Relaxed structures from a DFT study of W at the coincidence interface of Mo(110) with Ta-terminated WC-type TaN(0001)

They can include metastable forms and reference structures, such as a clean host or a free molecule. Learned potentials proposed many of the starting structures, and made any amorphous part.

A periodic cell (Mo89N42Ta56W), relaxed in r2SCAN with the first 43 atoms held:
188
Lattice="0 7.7175 0 -13.6428 0 0 -0.8689 -1.413 24.5561" pbc="T T T"
Mo -1.758 2.197 0.004
N -2.921 0.584 20.647
N -0.978 2.755 20.648
N -3.889 3.339 20.65
N -1.952 5.534 20.647
N -7.773 -1.166 20.66
N -10.701 -0.664 20.681
N -13.643 -0.034 20.654
N -5.828 1.098 20.654
N -8.746 1.564 20.668
N -11.68 2.104 20.679
N -6.8 3.826 20.656
N -9.723 4.302 20.677
N -12.662 4.89 20.669
N -4.857 6.083 20.653
Ta -3.247 -0.994 22.13
Ta -6.16 -0.54 22.134
Ta -9.056 -0.163 22.14
Ta -11.999 0.39 22.127
Ta -1.297 1.133 22.113
Ta -4.219 1.757 22.135
Ta -7.124 2.152 22.134
Ta -10.029 2.562 22.143
Ta -12.984 3.204 22.12
Ta -2.275 3.939 22.121
Ta -5.192 4.478 22.135
Ta -8.088 4.849 22.136
Ta -11.01 5.319 22.138
Ta -13.963 6.031 22.116
Mo -5.319 0.777 24.472
Mo -13.533 0.854 24.507
Mo -8.064 0.914 24.455
Mo -10.793 0.975 24.521
Mo -3.522 3.332 24.538
Mo -14.448 3.413 24.513
Mo -6.231 3.389 24.458
Mo -11.696 3.512 24.545
Mo -8.98 3.528 24.464
Mo -4.416 5.9 24.501
Mo -12.614 6.034 24.532
Mo -7.147 6.01 24.453
Mo -1.721 5.962 24.546
Mo -9.89 6.125 24.488
Mo -8.101 1.011 2.146
Mo -5.386 0.982 2.138
Mo -6.291 3.565 2.132
Mo -7.196 6.149 2.136
Mo -13.562 0.985 2.216
Mo -10.834 1.014 2.183
Mo -2.659 0.965 2.179
Mo -3.572 3.54 2.167
Mo -0.827 3.545 2.202
Mo -11.747 3.58 2.2
Mo -9.007 3.587 2.159
Mo -12.656 6.142 2.216
Mo -4.48 6.119 2.151
Mo -1.741 6.111 2.188
Mo -9.918 6.161 2.17
Mo -12.649 2.279 4.409
Mo -9.916 2.287 4.402
Mo -7.202 2.283 4.385
Mo -4.483 2.271 4.384
Mo -1.752 2.273 4.404
Mo -5.391 4.848 4.382
Mo -2.662 4.841 4.396
Mo -13.566 4.851 4.409
Mo -10.823 4.855 4.407
Mo -8.106 4.858 4.389
Mo -11.734 7.425 4.407
Mo -9.011 7.432 4.397
Mo -6.298 7.425 4.382
Mo -3.573 7.412 4.388
Mo -0.839 7.422 4.409
Mo -13.558 0.991 6.625
Mo -10.827 1.002 6.642
Mo -8.107 0.994 6.646
Mo -5.39 0.983 6.634
Mo -2.664 0.988 6.62
Mo -11.735 3.57 6.635
Mo -9.013 3.57 6.649
Mo -6.296 3.559 6.64
Mo -3.575 3.558 6.62
Mo -0.833 3.563 6.624
Mo -12.644 6.139 6.628
Mo -9.919 6.145 6.646
Mo -7.201 6.135 6.644
Mo -4.482 6.128 6.625
Mo -1.751 6.135 6.621
Mo -3.565 -0.322 8.843
Mo -0.833 -0.298 8.814
Mo -12.657 2.299 8.845
Mo -1.741 2.265 8.817
Mo -2.652 4.827 8.831
Mo -13.57 4.862 8.825
Mo -11.738 -0.268 8.857
Mo -9.007 -0.28 8.893
Mo -6.293 -0.312 8.88
Mo -4.479 2.25 8.851
Mo -9.914 2.297 8.884
Mo -7.198 2.271 8.894
Mo -5.388 4.827 8.864
Mo -10.824 4.873 8.873
Mo -8.103 4.854 8.898
Mo -2.67 0.93 11.03
Mo -3.572 3.468 11.03
W -12.645 6.194 11.045
Mo -5.363 0.882 11.098
Mo -13.57 1.002 11.066
Mo -8.096 1.003 11.132
Mo -10.839 1.103 11.088
Mo -6.268 3.484 11.121
Mo -9.013 3.622 11.129
Mo -0.839 3.555 11.083
Mo -11.739 3.657 11.055
Mo -4.469 6.022 11.061
Mo -7.18 6.099 11.13
Mo -1.753 6.105 11.064
Mo -9.928 6.234 11.116
Ta -10.03 2.581 13.45
Ta -11.008 5.316 13.447
Ta -6.168 -0.503 13.459
Ta -9.06 -0.131 13.456
Ta -11.992 0.367 13.455
Ta -1.302 1.1 13.476
Ta -4.226 1.77 13.459
Ta -7.132 2.192 13.46
Ta -12.982 3.165 13.468
Ta -2.279 3.915 13.475
Ta -5.197 4.506 13.457
Ta -8.096 4.885 13.458
Ta -13.97 5.991 13.476
Ta -3.256 6.716 13.466
N -10.7 -0.663 14.911
N -13.64 -0.053 14.927
N -2.927 0.582 14.944
N -5.831 1.112 14.941
N -8.747 1.579 14.931
N -11.678 2.094 14.908
N -0.978 2.741 14.94
N -3.895 3.343 14.945
N -6.802 3.842 14.939
N -9.723 4.313 14.921
N -12.658 4.872 14.913
N -1.956 5.525 14.944
N -4.862 6.092 14.942
N -7.775 6.568 14.937
Ta -12.009 0.478 16.347
Ta -10.06 2.681 16.349
Ta -12.983 3.249 16.35
Ta -11.034 5.434 16.346
Ta -6.164 -0.565 16.355
Ta -9.085 -0.065 16.351
Ta -1.292 1.081 16.354
Ta -4.217 1.658 16.355
Ta -7.137 2.174 16.354
Ta -2.268 3.852 16.356
Ta -5.191 4.408 16.355
Ta -8.111 4.912 16.353
Ta -13.959 6.023 16.352
Ta -3.243 6.617 16.356
N -10.708 -0.623 17.795
N -13.633 -0.04 17.793
N -2.915 0.549 17.796
N -5.836 1.085 17.798
N -8.759 1.593 17.797
N -11.682 2.139 17.794
N -0.965 2.733 17.794
N -3.89 3.307 17.797
N -6.81 3.827 17.798
N -9.734 4.34 17.796
N -12.658 4.906 17.793
N -1.94 5.503 17.795
N -4.863 6.058 17.797
N -7.784 6.568 17.798
Ta -3.242 -1.1 19.237
Ta -6.162 -0.572 19.24
Ta -9.085 -0.07 19.243
Ta -12.008 0.483 19.24
Ta -1.292 1.085 19.234
Ta -4.216 1.655 19.238
Ta -7.136 2.167 19.241
Ta -10.06 2.678 19.244
Ta -12.983 3.255 19.239
Ta -2.267 3.855 19.236
Ta -5.189 4.404 19.239
Ta -8.11 4.905 19.242
Ta -11.034 5.435 19.243
Ta -13.959 6.029 19.236

A periodic cell (Mo89N42Ta56W), relaxed in r2SCAN with the first 43 atoms held:
188
Lattice="0 7.7175 0 -13.6428 0 0 -0.8689 -1.413 24.5561" pbc="T T T"
Mo -1.758 2.197 0.004
N -2.921 0.584 20.647
N -0.978 2.755 20.648
N -3.889 3.339 20.65
N -1.952 5.534 20.647
N -7.773 -1.166 20.66
N -10.701 -0.664 20.681
N -13.643 -0.034 20.654
N -5.828 1.098 20.654
N -8.746 1.564 20.668
N -11.68 2.104 20.679
N -6.8 3.826 20.656
N -9.723 4.302 20.677
N -12.662 4.89 20.669
N -4.857 6.083 20.653
Ta -3.247 -0.994 22.13
Ta -6.16 -0.54 22.134
Ta -9.056 -0.163 22.14
Ta -11.999 0.39 22.127
Ta -1.297 1.133 22.113
Ta -4.219 1.757 22.135
Ta -7.124 2.152 22.134
Ta -10.029 2.562 22.143
Ta -12.984 3.204 22.12
Ta -2.275 3.939 22.121
Ta -5.192 4.478 22.135
Ta -8.088 4.849 22.136
Ta -11.01 5.319 22.138
Ta -13.963 6.031 22.116
Mo -5.319 0.777 24.472
Mo -13.533 0.854 24.507
Mo -8.064 0.914 24.455
Mo -10.793 0.975 24.521
Mo -3.522 3.332 24.538
Mo -14.448 3.413 24.513
Mo -6.231 3.389 24.458
Mo -11.696 3.512 24.545
Mo -8.98 3.528 24.464
Mo -4.416 5.9 24.501
Mo -12.614 6.034 24.532
Mo -7.147 6.01 24.453
Mo -1.721 5.962 24.546
Mo -9.89 6.125 24.488
Mo -8.101 1.011 2.146
Mo -5.385 0.982 2.137
Mo -6.291 3.565 2.132
Mo -7.195 6.149 2.136
Mo -13.561 0.985 2.216
Mo -10.833 1.015 2.183
Mo -2.659 0.965 2.179
Mo -3.571 3.541 2.167
Mo -0.827 3.546 2.202
Mo -11.747 3.58 2.201
Mo -9.007 3.587 2.159
Mo -12.656 6.142 2.215
Mo -4.48 6.119 2.151
Mo -1.741 6.111 2.188
Mo -9.918 6.161 2.17
Mo -12.649 2.279 4.408
Mo -9.916 2.286 4.403
Mo -7.202 2.283 4.384
Mo -4.483 2.271 4.383
Mo -1.751 2.274 4.404
Mo -5.391 4.848 4.382
Mo -2.662 4.841 4.396
Mo -13.566 4.851 4.409
Mo -10.823 4.856 4.406
Mo -8.105 4.858 4.39
Mo -11.734 7.426 4.408
Mo -9.01 7.433 4.396
Mo -6.297 7.424 4.382
Mo -3.572 7.412 4.388
Mo -0.839 7.422 4.408
Mo -13.558 0.991 6.625
Mo -10.827 1.001 6.642
Mo -8.107 0.995 6.647
Mo -5.39 0.983 6.633
Mo -2.665 0.989 6.619
Mo -11.735 3.572 6.634
Mo -9.011 3.57 6.647
Mo -6.296 3.559 6.64
Mo -3.574 3.559 6.62
Mo -0.833 3.563 6.623
Mo -12.644 6.139 6.629
Mo -9.918 6.147 6.645
Mo -7.201 6.136 6.644
Mo -4.482 6.128 6.625
Mo -1.75 6.135 6.622
Mo -3.565 -0.322 8.842
Mo -0.835 -0.295 8.811
Mo -12.656 2.3 8.845
Mo -1.742 2.265 8.815
Mo -2.651 4.828 8.831
Mo -13.569 4.861 8.828
Mo -11.739 -0.27 8.861
Mo -9.008 -0.28 8.894
Mo -6.293 -0.311 8.88
Mo -9.914 2.298 8.885
Mo -7.197 2.271 8.893
Mo -4.479 2.25 8.85
Mo -5.387 4.827 8.863
Mo -10.821 4.876 8.868
Mo -8.101 4.856 8.896
Mo -2.669 0.93 11.029
Mo -3.574 3.469 11.029
Mo -12.651 6.196 11.042
Mo -5.362 0.883 11.097
Mo -13.566 1.008 11.064
Mo -8.096 1.002 11.132
Mo -10.839 1.103 11.09
Mo -6.267 3.484 11.12
Mo -9.012 3.624 11.129
Mo -0.84 3.55 11.083
W -11.737 3.665 11.056
Mo -4.467 6.022 11.06
Mo -7.18 6.099 11.13
Mo -1.755 6.109 11.064
Mo -9.93 6.233 11.116
Ta -10.031 2.581 13.448
Ta -11.006 5.316 13.448
Ta -6.167 -0.502 13.459
Ta -9.061 -0.132 13.455
Ta -11.992 0.363 13.457
Ta -1.301 1.097 13.474
Ta -4.225 1.769 13.458
Ta -7.133 2.192 13.459
Ta -12.985 3.165 13.472
Ta -2.278 3.915 13.476
Ta -5.197 4.506 13.457
Ta -8.095 4.886 13.459
Ta -13.967 5.989 13.473
Ta -3.254 6.715 13.466
N -10.699 -0.663 14.912
N -13.64 -0.054 14.927
N -2.927 0.581 14.944
N -5.831 1.112 14.94
N -8.748 1.579 14.93
N -11.678 2.095 14.908
N -0.979 2.739 14.94
N -3.895 3.343 14.944
N -6.802 3.842 14.939
N -9.723 4.311 14.921
N -12.657 4.87 14.913
N -1.954 5.526 14.943
N -4.862 6.092 14.942
N -7.774 6.568 14.937
Ta -12.009 0.478 16.348
Ta -10.059 2.68 16.348
Ta -11.034 5.433 16.347
Ta -6.164 -0.565 16.354
Ta -9.085 -0.065 16.351
Ta -1.293 1.08 16.354
Ta -4.217 1.658 16.355
Ta -7.137 2.174 16.354
Ta -12.983 3.248 16.351
Ta -2.268 3.852 16.356
Ta -5.191 4.408 16.355
Ta -8.111 4.912 16.353
Ta -13.959 6.023 16.351
Ta -3.243 6.617 16.355
N -10.708 -0.623 17.795
N -13.633 -0.041 17.793
N -2.915 0.549 17.795
N -5.836 1.085 17.797
N -8.759 1.593 17.797
N -11.682 2.138 17.794
N -0.965 2.732 17.795
N -3.89 3.307 17.797
N -6.809 3.827 17.798
N -9.734 4.34 17.797
N -12.657 4.906 17.794
N -1.94 5.502 17.795
N -4.863 6.058 17.797
N -7.784 6.568 17.798
Ta -3.242 -1.1 19.237
Ta -6.162 -0.572 19.24
Ta -9.085 -0.07 19.243
Ta -12.008 0.482 19.24
Ta -1.292 1.085 19.234
Ta -4.216 1.655 19.238
Ta -7.136 2.167 19.241
Ta -10.059 2.678 19.245
Ta -12.983 3.255 19.239
Ta -2.267 3.854 19.236
Ta -5.189 4.403 19.239
Ta -8.11 4.905 19.242
Ta -11.034 5.435 19.243
Ta -13.959 6.029 19.236

A periodic cell (Mo89N42Ta56W), relaxed in r2SCAN with the first 43 atoms held:
188
Lattice="0 7.7175 0 -13.6428 0 0 -0.8689 -1.413 24.5561" pbc="T T T"
Mo -1.758 2.197 0.004
N -2.921 0.584 20.647
N -0.978 2.755 20.648
N -3.889 3.339 20.65
N -1.952 5.534 20.647
N -7.773 -1.166 20.66
N -10.701 -0.664 20.681
N -13.643 -0.034 20.654
N -5.828 1.098 20.654
N -8.746 1.564 20.668
N -11.68 2.104 20.679
N -6.8 3.826 20.656
N -9.723 4.302 20.677
N -12.662 4.89 20.669
N -4.857 6.083 20.653
Ta -3.247 -0.994 22.13
Ta -6.16 -0.54 22.134
Ta -9.056 -0.163 22.14
Ta -11.999 0.39 22.127
Ta -1.297 1.133 22.113
Ta -4.219 1.757 22.135
Ta -7.124 2.152 22.134
Ta -10.029 2.562 22.143
Ta -12.984 3.204 22.12
Ta -2.275 3.939 22.121
Ta -5.192 4.478 22.135
Ta -8.088 4.849 22.136
Ta -11.01 5.319 22.138
Ta -13.963 6.031 22.116
Mo -5.319 0.777 24.472
Mo -13.533 0.854 24.507
Mo -8.064 0.914 24.455
Mo -10.793 0.975 24.521
Mo -3.522 3.332 24.538
Mo -14.448 3.413 24.513
Mo -6.231 3.389 24.458
Mo -11.696 3.512 24.545
Mo -8.98 3.528 24.464
Mo -4.416 5.9 24.501
Mo -12.614 6.034 24.532
Mo -7.147 6.01 24.453
Mo -1.721 5.962 24.546
Mo -9.89 6.125 24.488
Mo -8.101 1.011 2.147
Mo -5.386 0.982 2.137
Mo -6.291 3.565 2.133
Mo -7.196 6.149 2.136
Mo -13.562 0.985 2.216
Mo -10.834 1.014 2.183
Mo -2.659 0.965 2.179
Mo -3.572 3.541 2.167
Mo -0.827 3.545 2.202
Mo -11.747 3.58 2.201
Mo -9.008 3.587 2.159
Mo -12.656 6.142 2.216
Mo -4.481 6.119 2.151
Mo -1.741 6.111 2.188
Mo -9.919 6.161 2.17
Mo -12.65 2.279 4.409
Mo -9.917 2.286 4.404
Mo -7.203 2.283 4.385
Mo -4.483 2.271 4.383
Mo -1.752 2.274 4.404
Mo -5.392 4.848 4.382
Mo -2.664 4.841 4.397
Mo -13.567 4.851 4.409
Mo -10.824 4.855 4.407
Mo -8.107 4.858 4.389
Mo -11.735 7.425 4.408
Mo -9.012 7.433 4.397
Mo -6.299 7.425 4.382
Mo -3.574 7.412 4.388
Mo -0.839 7.422 4.409
Mo -13.559 0.991 6.625
Mo -10.829 1.002 6.644
Mo -8.108 0.993 6.648
Mo -5.39 0.984 6.633
Mo -2.665 0.99 6.618
Mo -11.736 3.571 6.637
Mo -9.014 3.57 6.649
Mo -6.298 3.558 6.639
Mo -3.576 3.559 6.62
Mo -0.834 3.563 6.624
Mo -12.646 6.139 6.63
Mo -9.922 6.145 6.647
Mo -7.204 6.135 6.643
Mo -4.485 6.128 6.627
Mo -1.751 6.135 6.622
Mo -3.564 -0.322 8.843
Mo -0.836 -0.295 8.812
Mo -12.659 2.299 8.847
Mo -1.742 2.265 8.816
Mo -2.652 4.827 8.832
Mo -13.571 4.862 8.826
Mo -11.743 -0.27 8.863
Mo -9.013 -0.28 8.895
W -6.295 -0.311 8.881
Mo -4.48 2.248 8.851
Mo -9.917 2.3 8.887
Mo -7.2 2.272 8.894
Mo -5.389 4.825 8.863
Mo -10.826 4.873 8.874
Mo -8.104 4.858 8.899
Mo -2.668 0.932 11.031
Mo -3.573 3.471 11.03
Mo -12.65 6.198 11.042
Mo -5.361 0.885 11.101
Mo -13.57 1.005 11.065
Mo -8.096 1.003 11.133
Mo -10.841 1.109 11.09
Mo -6.269 3.485 11.122
Mo -9.016 3.624 11.13
Mo -0.843 3.553 11.083
Mo -11.742 3.666 11.057
Mo -4.47 6.025 11.06
Mo -7.184 6.099 11.131
Mo -1.757 6.109 11.065
Mo -9.933 6.236 11.119
Ta -6.167 -0.502 13.459
Ta -9.06 -0.131 13.456
Ta -11.99 0.365 13.457
Ta -1.298 1.096 13.476
Ta -4.222 1.769 13.46
Ta -7.132 2.192 13.46
Ta -10.028 2.58 13.451
Ta -12.98 3.164 13.468
Ta -2.276 3.913 13.475
Ta -5.196 4.506 13.457
Ta -8.095 4.885 13.459
Ta -11.005 5.316 13.45
Ta -13.963 5.985 13.472
Ta -3.252 6.714 13.466
N -10.698 -0.663 14.914
N -13.638 -0.055 14.927
N -2.925 0.581 14.944
N -5.83 1.112 14.941
N -8.746 1.578 14.932
N -11.676 2.094 14.91
N -0.976 2.739 14.939
N -3.893 3.342 14.945
N -6.801 3.842 14.94
N -9.721 4.312 14.923
N -12.656 4.87 14.915
N -1.953 5.524 14.943
N -4.861 6.091 14.942
N -7.774 6.568 14.938
Ta -12.008 0.478 16.348
Ta -10.058 2.68 16.349
Ta -11.033 5.433 16.348
Ta -6.163 -0.566 16.355
Ta -9.084 -0.066 16.352
Ta -1.291 1.08 16.354
Ta -4.216 1.657 16.355
Ta -7.136 2.174 16.355
Ta -12.982 3.248 16.35
Ta -2.267 3.851 16.356
Ta -5.189 4.408 16.355
Ta -8.109 4.912 16.354
Ta -13.958 6.022 16.351
Ta -3.242 6.616 16.355
N -10.707 -0.623 17.796
N -13.632 -0.041 17.793
N -2.914 0.549 17.796
N -5.835 1.085 17.798
N -8.758 1.593 17.798
N -11.682 2.138 17.795
N -0.964 2.732 17.794
N -3.889 3.307 17.797
N -6.809 3.827 17.798
N -9.733 4.34 17.797
N -12.657 4.906 17.794
N -1.939 5.502 17.795
N -4.862 6.058 17.797
N -7.783 6.567 17.798
Ta -3.241 -1.1 19.237
Ta -6.162 -0.572 19.24
Ta -9.084 -0.071 19.244
Ta -12.008 0.482 19.24
Ta -1.291 1.085 19.234
Ta -4.215 1.655 19.238
Ta -7.135 2.167 19.241
Ta -10.059 2.678 19.245
Ta -12.983 3.254 19.239
Ta -2.267 3.854 19.235
Ta -5.189 4.403 19.239
Ta -8.11 4.905 19.242
Ta -11.034 5.435 19.244
Ta -13.958 6.029 19.236

A periodic cell (Mo89N42Ta56W), relaxed in r2SCAN with the first 43 atoms held:
188
Lattice="0 7.7175 0 -13.6428 0 0 -0.8689 -1.413 24.5561" pbc="T T T"
Mo -1.758 2.197 0.004
N -2.921 0.584 20.647
N -0.978 2.755 20.648
N -3.889 3.339 20.65
N -1.952 5.534 20.647
N -7.773 -1.166 20.66
N -10.701 -0.664 20.681
N -13.643 -0.034 20.654
N -5.828 1.098 20.654
N -8.746 1.564 20.668
N -11.68 2.104 20.679
N -6.8 3.826 20.656
N -9.723 4.302 20.677
N -12.662 4.89 20.669
N -4.857 6.083 20.653
Ta -3.247 -0.994 22.13
Ta -6.16 -0.54 22.134
Ta -9.056 -0.163 22.14
Ta -11.999 0.39 22.127
Ta -1.297 1.133 22.113
Ta -4.219 1.757 22.135
Ta -7.124 2.152 22.134
Ta -10.029 2.562 22.143
Ta -12.984 3.204 22.12
Ta -2.275 3.939 22.121
Ta -5.192 4.478 22.135
Ta -8.088 4.849 22.136
Ta -11.01 5.319 22.138
Ta -13.963 6.031 22.116
Mo -5.319 0.777 24.472
Mo -13.533 0.854 24.507
Mo -8.064 0.914 24.455
Mo -10.793 0.975 24.521
Mo -3.522 3.332 24.538
Mo -14.448 3.413 24.513
Mo -6.231 3.389 24.458
Mo -11.696 3.512 24.545
Mo -8.98 3.528 24.464
Mo -4.416 5.9 24.501
Mo -12.614 6.034 24.532
Mo -7.147 6.01 24.453
Mo -1.721 5.962 24.546
Mo -9.89 6.125 24.488
Mo -8.101 1.011 2.147
Mo -5.386 0.982 2.137
Mo -6.291 3.565 2.133
Mo -7.196 6.149 2.136
Mo -13.562 0.984 2.216
Mo -10.834 1.014 2.183
Mo -2.659 0.965 2.179
Mo -3.572 3.54 2.167
Mo -0.827 3.545 2.202
Mo -11.747 3.58 2.201
Mo -9.008 3.587 2.159
Mo -12.656 6.142 2.216
Mo -4.481 6.119 2.151
Mo -1.741 6.111 2.188
Mo -9.919 6.161 2.17
Mo -12.65 2.279 4.408
Mo -9.918 2.286 4.402
Mo -7.203 2.282 4.385
Mo -4.484 2.271 4.384
Mo -1.752 2.273 4.404
Mo -5.392 4.848 4.382
Mo -2.663 4.841 4.396
Mo -13.566 4.851 4.409
Mo -10.824 4.855 4.407
Mo -8.107 4.858 4.389
Mo -11.734 7.425 4.409
Mo -9.012 7.433 4.397
Mo -6.298 7.425 4.382
Mo -3.574 7.412 4.388
Mo -0.839 7.422 4.409
Mo -13.559 0.991 6.625
Mo -10.829 1.001 6.643
Mo -8.108 0.994 6.646
Mo -5.391 0.983 6.633
Mo -2.666 0.989 6.619
Mo -11.738 3.57 6.635
Mo -9.014 3.569 6.647
Mo -6.298 3.559 6.641
Mo -3.576 3.558 6.62
Mo -0.834 3.563 6.623
Mo -12.646 6.139 6.629
Mo -9.92 6.144 6.648
Mo -7.202 6.136 6.643
Mo -4.482 6.128 6.624
Mo -1.752 6.135 6.621
Mo -3.566 -0.323 8.842
Mo -0.837 -0.296 8.811
Mo -12.659 2.299 8.846
Mo -1.742 2.264 8.816
Mo -2.651 4.827 8.831
Mo -13.573 4.861 8.825
Mo -11.742 -0.269 8.862
Mo -9.011 -0.28 8.895
Mo -6.295 -0.314 8.88
Mo -4.48 2.249 8.851
Mo -9.916 2.3 8.886
Mo -7.199 2.269 8.893
Mo -5.386 4.827 8.864
Mo -10.828 4.873 8.873
W -8.105 4.855 8.898
Mo -2.671 0.93 11.029
Mo -3.573 3.469 11.03
Mo -12.651 6.197 11.041
Mo -5.363 0.883 11.097
Mo -13.571 1.003 11.064
Mo -8.097 1.003 11.133
Mo -10.841 1.108 11.089
Mo -6.271 3.486 11.12
Mo -9.018 3.623 11.131
Mo -0.844 3.551 11.083
Mo -11.744 3.665 11.058
Mo -4.466 6.023 11.061
Mo -7.18 6.101 11.132
Mo -1.756 6.107 11.064
Mo -9.93 6.234 11.117
Ta -11.005 5.316 13.449
Ta -6.166 -0.502 13.459
Ta -9.06 -0.132 13.456
Ta -11.99 0.365 13.456
Ta -1.299 1.096 13.475
Ta -4.224 1.769 13.457
Ta -7.132 2.192 13.46
Ta -10.03 2.58 13.451
Ta -12.981 3.164 13.468
Ta -2.276 3.913 13.475
Ta -5.196 4.506 13.457
Ta -8.095 4.885 13.459
Ta -13.963 5.985 13.471
Ta -3.253 6.714 13.466
N -10.699 -0.663 14.913
N -13.639 -0.055 14.926
N -2.926 0.581 14.944
N -5.83 1.112 14.94
N -8.747 1.578 14.931
N -11.677 2.094 14.91
N -0.977 2.739 14.939
N -3.894 3.342 14.944
N -6.801 3.842 14.939
N -9.722 4.312 14.922
N -12.657 4.87 14.914
N -1.953 5.524 14.943
N -4.861 6.092 14.942
N -7.774 6.568 14.937
Ta -12.008 0.478 16.347
Ta -10.059 2.68 16.349
Ta -12.982 3.248 16.35
Ta -11.034 5.433 16.347
Ta -6.163 -0.566 16.355
Ta -9.084 -0.065 16.352
Ta -1.291 1.08 16.353
Ta -4.216 1.657 16.355
Ta -7.136 2.174 16.354
Ta -2.267 3.851 16.356
Ta -5.19 4.408 16.355
Ta -8.11 4.912 16.353
Ta -13.958 6.023 16.351
Ta -3.242 6.617 16.355
N -10.708 -0.623 17.796
N -13.632 -0.041 17.793
N -2.915 0.549 17.795
N -5.835 1.085 17.797
N -8.758 1.593 17.798
N -11.682 2.138 17.795
N -0.964 2.732 17.794
N -3.889 3.307 17.796
N -6.809 3.827 17.798
N -9.733 4.34 17.797
N -12.657 4.906 17.794
N -1.939 5.502 17.795
N -4.862 6.058 17.797
N -7.783 6.568 17.798
Ta -3.241 -1.1 19.237
Ta -6.162 -0.572 19.24
Ta -9.084 -0.071 19.244
Ta -12.008 0.482 19.24
Ta -1.291 1.085 19.234
Ta -4.215 1.655 19.238
Ta -7.135 2.167 19.241
Ta -10.059 2.678 19.245
Ta -12.983 3.254 19.239
Ta -2.267 3.854 19.235
Ta -5.189 4.403 19.239
Ta -8.11 4.905 19.242
Ta -11.034 5.435 19.244
Ta -13.959 6.029 19.236
